Relaxed structures from a DFT study of SiHBr2 adsorbed on Si-terminated C54-TiSi2(111)

They can include metastable forms and reference structures, such as a clean host or a free molecule. Learned potentials proposed many of the starting structures, and made any amorphous part.

A slab (Br2HSi49Ti24), relaxed in rev-vdW-DF2 with the first 30 atoms held:
76
Lattice="11.8869 0 0 -3.2621 11.4608 0 0 0 22.5" pbc="T T F"
Si 0.07 2.651 6
Si 6.014 2.651 6
Si 2.945 6.471 6
Si 8.889 6.471 6
Si -0.123 10.292 6
Si 5.82 10.292 6
Si 3.042 1.896 6.934
Si 8.986 1.896 6.934
Si -0.026 5.716 6.934
Si 5.917 5.716 6.934
Si 2.849 9.536 6.934
Si 8.792 9.536 6.934
Ti 5.072 0.384 7.256
Ti 11.016 0.384 7.256
Ti 2.004 4.204 7.256
Ti 7.947 4.204 7.256
Ti -1.065 8.024 7.256
Ti 4.879 8.024 7.256
Ti -0.968 3.448 8.19
Ti 4.975 3.448 8.19
Ti 1.907 7.269 8.19
Ti 7.85 7.269 8.19
Ti -1.162 11.089 8.19
Ti 4.782 11.089 8.19
Si 1.062 1.936 8.512
Si 7.005 1.936 8.512
Si 3.937 5.757 8.512
Si 9.88 5.757 8.512
Si 0.868 9.577 8.512
Si 6.812 9.577 8.512
Si 0.91 5.05 9.449
Si 3.997 1.208 9.463
Si 9.934 1.209 9.454
Si 6.869 5.037 9.457
Si 3.805 8.85 9.455
Si -2.147 8.855 9.452
Si 2.883 3.466 9.749
Si 8.869 3.464 9.735
Si -0.155 7.286 9.737
Si 5.798 7.275 9.729
Si 2.728 11.091 9.727
Si 8.661 11.09 9.722
Si -0.041 2.73 10.512
Si 5.936 2.721 10.506
Si 2.816 6.509 10.524
Si 8.769 6.521 10.541
Si -0.245 10.338 10.539
Si 5.699 10.341 10.539
Ti 1.978 1.175 11.106
Ti 7.928 1.181 11.13
Ti -1.077 5.011 11.146
Ti 4.873 5.002 11.148
Ti 1.798 8.828 11.129
Ti 7.739 8.826 11.12
Ti 4.942 0.432 11.892
Ti 10.855 0.442 11.883
Ti 7.8 4.292 11.883
Ti -1.232 8.101 11.895
Ti 4.758 8.109 11.878
Ti 1.831 4.294 12.002
Si 3.62 10.383 12.25
Si 3.794 2.686 12.318
Si 9.717 2.754 12.266
Si 0.713 6.603 12.279
Si 6.669 6.575 12.277
Si -2.336 10.402 12.251
Si 0.143 2.549 12.848
Si 6.157 2.609 12.86
Si 9.005 6.448 12.903
Si 3.049 6.551 12.867
Si -0.009 10.281 12.901
Si 5.948 10.256 12.906
H 1.779 4.384 14.039
Si 2.965 3.434 14.372
Br 2.034 1.893 15.721
Br 4.294 4.7 15.665

A slab (Br2HSi49Ti24), relaxed in rev-vdW-DF2 with the first 30 atoms held:
76
Lattice="11.8869 0 0 -3.2621 11.4608 0 0 0 22.5" pbc="T T F"
Si 0.07 2.651 6
Si 6.014 2.651 6
Si 2.945 6.471 6
Si 8.889 6.471 6
Si -0.123 10.292 6
Si 5.82 10.292 6
Si 3.042 1.896 6.934
Si 8.986 1.896 6.934
Si -0.026 5.716 6.934
Si 5.917 5.716 6.934
Si 2.849 9.536 6.934
Si 8.792 9.536 6.934
Ti 5.072 0.384 7.256
Ti 11.016 0.384 7.256
Ti 2.004 4.204 7.256
Ti 7.947 4.204 7.256
Ti -1.065 8.024 7.256
Ti 4.879 8.024 7.256
Ti -0.968 3.448 8.19
Ti 4.975 3.448 8.19
Ti 1.907 7.269 8.19
Ti 7.85 7.269 8.19
Ti -1.162 11.089 8.19
Ti 4.782 11.089 8.19
Si 1.062 1.936 8.512
Si 7.005 1.936 8.512
Si 3.937 5.757 8.512
Si 9.88 5.757 8.512
Si 0.868 9.577 8.512
Si 6.812 9.577 8.512
Si 3.983 1.224 9.438
Si 9.944 1.212 9.456
Si 0.925 5.032 9.458
Si 6.87 5.031 9.458
Si -2.147 8.844 9.457
Si 3.806 8.851 9.458
Si 2.919 3.463 9.73
Si 8.864 3.451 9.735
Si -0.154 7.271 9.729
Si 5.8 7.277 9.739
Si 2.72 11.093 9.731
Si 8.677 11.095 9.733
Si -0.053 2.704 10.538
Si 5.887 2.701 10.546
Si 2.829 6.513 10.54
Si 8.758 6.516 10.543
Si 5.716 10.342 10.528
Si -0.243 10.36 10.54
Ti 1.987 1.194 11.126
Ti 7.943 1.179 11.118
Ti -1.079 5.004 11.127
Ti 4.865 5.004 11.123
Ti 1.792 8.811 11.097
Ti 7.747 8.827 11.146
Ti 4.93 0.432 11.935
Ti 10.882 0.449 11.894
Ti 1.866 4.266 11.902
Ti 7.796 4.259 11.9
Ti -1.21 8.08 11.902
Ti 4.74 8.091 11.902
Si 3.837 2.761 12.234
Si 0.747 6.567 12.25
Si 9.749 2.746 12.271
Si 6.686 6.564 12.266
Si -2.292 10.399 12.255
Si 3.586 10.374 12.262
Si 6.199 2.54 12.923
Si 0.201 2.61 12.896
Si 9.021 6.42 12.904
Si 3.073 6.451 12.902
Si 0.05 10.181 12.896
Si 5.913 10.286 12.891
Si 5.232 0.129 14.493
H 4.213 0.833 15.338
Br 7.134 1.096 15.474
Br 1.954 9.501 15.483

A slab (Br2HSi49Ti24), relaxed in rev-vdW-DF2 with the first 30 atoms held:
76
Lattice="11.8869 0 0 -3.2621 11.4608 0 0 0 22.5" pbc="T T F"
Si 0.07 2.651 6
Si 6.014 2.651 6
Si 2.945 6.471 6
Si 8.889 6.471 6
Si -0.123 10.292 6
Si 5.82 10.292 6
Si 3.042 1.896 6.934
Si 8.986 1.896 6.934
Si -0.026 5.716 6.934
Si 5.917 5.716 6.934
Si 2.849 9.536 6.934
Si 8.792 9.536 6.934
Ti 5.072 0.384 7.256
Ti 11.016 0.384 7.256
Ti 2.004 4.204 7.256
Ti 7.947 4.204 7.256
Ti -1.065 8.024 7.256
Ti 4.879 8.024 7.256
Ti -0.968 3.448 8.19
Ti 4.975 3.448 8.19
Ti 1.907 7.269 8.19
Ti 7.85 7.269 8.19
Ti -1.162 11.089 8.19
Ti 4.782 11.089 8.19
Si 1.062 1.936 8.512
Si 7.005 1.936 8.512
Si 3.937 5.757 8.512
Si 9.88 5.757 8.512
Si 0.868 9.577 8.512
Si 6.812 9.577 8.512
Si -2.154 8.865 9.438
Si 3.995 1.21 9.457
Si 9.937 1.211 9.458
Si 0.931 5.031 9.459
Si 6.865 5.024 9.457
Si 3.806 8.852 9.456
Si 2.925 3.456 9.738
Si 8.858 3.45 9.73
Si -0.154 7.272 9.73
Si 5.802 7.275 9.734
Si 2.726 11.092 9.735
Si 8.669 11.104 9.729
Si -0.046 2.693 10.54
Si 5.883 2.695 10.543
Si 2.84 6.522 10.529
Si 8.77 6.539 10.538
Si -0.253 10.343 10.549
Si 5.697 10.344 10.538
Ti 1.99 1.185 11.12
Ti 7.934 1.183 11.127
Ti -1.082 4.989 11.099
Ti 4.871 5.006 11.146
Ti 1.804 8.82 11.119
Ti 7.739 8.834 11.129
Ti 4.917 0.436 11.9
Ti 10.881 0.443 11.902
Ti 1.865 4.27 11.903
Ti 7.802 4.258 11.903
Ti -1.205 8.072 11.933
Ti 4.744 8.091 11.893
Si 9.759 2.744 12.25
Si -2.287 10.402 12.235
Si 3.81 2.742 12.266
Si 0.712 6.553 12.263
Si 6.714 6.578 12.256
Si 3.613 10.387 12.269
Si 0.199 2.628 12.902
Si 6.145 2.597 12.904
Si 9.055 6.363 12.889
Si 3.041 6.462 12.891
Si 0.077 10.164 12.937
Si 5.951 10.251 12.896
Si -0.942 7.779 14.489
H -1.983 8.448 15.336
Br -0.826 5.714 15.504
Br 0.917 8.876 15.46

A slab (Br2HSi49Ti24), relaxed in rev-vdW-DF2 with the first 30 atoms held:
76
Lattice="11.8869 0 0 -3.2621 11.4608 0 0 0 22.5" pbc="T T F"
Si 0.07 2.651 6
Si 6.014 2.651 6
Si 2.945 6.471 6
Si 8.889 6.471 6
Si -0.123 10.292 6
Si 5.82 10.292 6
Si 3.042 1.896 6.934
Si 8.986 1.896 6.934
Si -0.026 5.716 6.934
Si 5.917 5.716 6.934
Si 2.849 9.536 6.934
Si 8.792 9.536 6.934
Ti 5.072 0.384 7.256
Ti 11.016 0.384 7.256
Ti 2.004 4.204 7.256
Ti 7.947 4.204 7.256
Ti -1.065 8.024 7.256
Ti 4.879 8.024 7.256
Ti -0.968 3.448 8.19
Ti 4.975 3.448 8.19
Ti 1.907 7.269 8.19
Ti 7.85 7.269 8.19
Ti -1.162 11.089 8.19
Ti 4.782 11.089 8.19
Si 1.062 1.936 8.512
Si 7.005 1.936 8.512
Si 3.937 5.757 8.512
Si 9.88 5.757 8.512
Si 0.868 9.577 8.512
Si 6.812 9.577 8.512
Si 6.857 5.045 9.441
Si 3.99 1.205 9.456
Si 9.944 1.209 9.458
Si 0.931 5.033 9.456
Si -2.141 8.849 9.46
Si 3.799 8.853 9.457
Si 2.926 3.455 9.733
Si 8.854 3.451 9.731
Si -0.147 7.272 9.736
Si 5.796 7.283 9.735
Si 2.72 11.092 9.729
Si 8.675 11.094 9.74
Si -0.034 2.703 10.528
Si 5.889 2.715 10.544
Si 2.821 6.526 10.539
Si 8.769 6.51 10.533
Si -0.253 10.337 10.543
Si 5.703 10.329 10.541
Ti 1.997 1.188 11.147
Ti 7.929 1.169 11.095
Ti -1.065 4.999 11.121
Ti 4.859 5.011 11.12
Ti 1.795 8.826 11.125
Ti 7.742 8.817 11.137
Ti 4.925 0.447 11.9
Ti 10.876 0.448 11.901
Ti 1.868 4.27 11.895
Ti 7.8 4.257 11.936
Ti -1.206 8.086 11.9
Ti 4.723 8.095 11.898
Si 6.665 6.579 12.242
Si 9.72 2.734 12.257
Si 3.85 2.764 12.259
Si 0.74 6.568 12.272
Si -2.325 10.387 12.267
Si 3.614 10.395 12.253
Si 0.162 2.638 12.889
Si 6.196 2.553 12.911
Si 3.081 6.423 12.899
Si 9.005 6.432 12.889
Si 0.01 10.249 12.905
Si 5.939 10.279 12.904
Si 8.282 3.932 14.485
H 9.565 4.345 15.148
Br 8.027 1.815 15.419
Br 6.759 5.174 15.691

A slab (Br2HSi49Ti24), relaxed in rev-vdW-DF2 with the first 30 atoms held:
76
Lattice="11.8869 0 0 -3.2621 11.4608 0 0 0 22.5" pbc="T T F"
Si 0.07 2.651 6
Si 6.014 2.651 6
Si 2.945 6.471 6
Si 8.889 6.471 6
Si -0.123 10.292 6
Si 5.82 10.292 6
Si 3.042 1.896 6.934
Si 8.986 1.896 6.934
Si -0.026 5.716 6.934
Si 5.917 5.716 6.934
Si 2.849 9.536 6.934
Si 8.792 9.536 6.934
Ti 5.072 0.384 7.256
Ti 11.016 0.384 7.256
Ti 2.004 4.204 7.256
Ti 7.947 4.204 7.256
Ti -1.065 8.024 7.256
Ti 4.879 8.024 7.256
Ti -0.968 3.448 8.19
Ti 4.975 3.448 8.19
Ti 1.907 7.269 8.19
Ti 7.85 7.269 8.19
Ti -1.162 11.089 8.19
Ti 4.782 11.089 8.19
Si 1.062 1.936 8.512
Si 7.005 1.936 8.512
Si 3.937 5.757 8.512
Si 9.88 5.757 8.512
Si 0.868 9.577 8.512
Si 6.812 9.577 8.512
Si 9.925 1.225 9.441
Si 3.999 1.212 9.456
Si 0.928 5.028 9.46
Si 6.867 5.033 9.457
Si -2.137 8.85 9.459
Si 3.796 8.845 9.456
Si 2.921 3.452 9.736
Si 8.864 3.462 9.734
Si -0.143 7.274 9.74
Si 5.788 7.271 9.729
Si 2.733 11.095 9.733
Si 8.661 11.091 9.731
Si -0.05 2.69 10.533
Si 5.889 2.706 10.539
Si 2.815 6.517 10.543
Si 8.772 6.509 10.541
Si -0.228 10.344 10.528
Si 5.696 10.356 10.544
Ti 2.003 1.179 11.12
Ti 7.927 1.191 11.118
Ti -1.077 4.997 11.136
Ti 4.863 5.006 11.125
Ti 1.803 8.829 11.147
Ti 7.735 8.81 11.095
Ti 4.937 0.449 11.895
Ti 10.869 0.436 11.936
Ti 1.862 4.265 11.9
Ti 7.792 4.275 11.898
Ti -1.205 8.089 11.901
Ti 4.731 8.087 11.901
Si 9.734 2.758 12.241
Si 3.809 2.747 12.272
Si 0.743 6.566 12.267
Si 6.683 6.574 12.252
Si -2.36 10.374 12.257
Si 3.657 10.403 12.258
Si 0.187 2.61 12.889
Si 6.15 2.602 12.9
Si 3.079 6.428 12.905
Si 9.007 6.459 12.904
Si 6.001 10.194 12.91
Si -0.031 10.279 12.889
Si 11.355 0.113 14.482
H 0.756 0.519 15.142
Br 7.833 9.458 15.421
Br 9.839 1.359 15.693
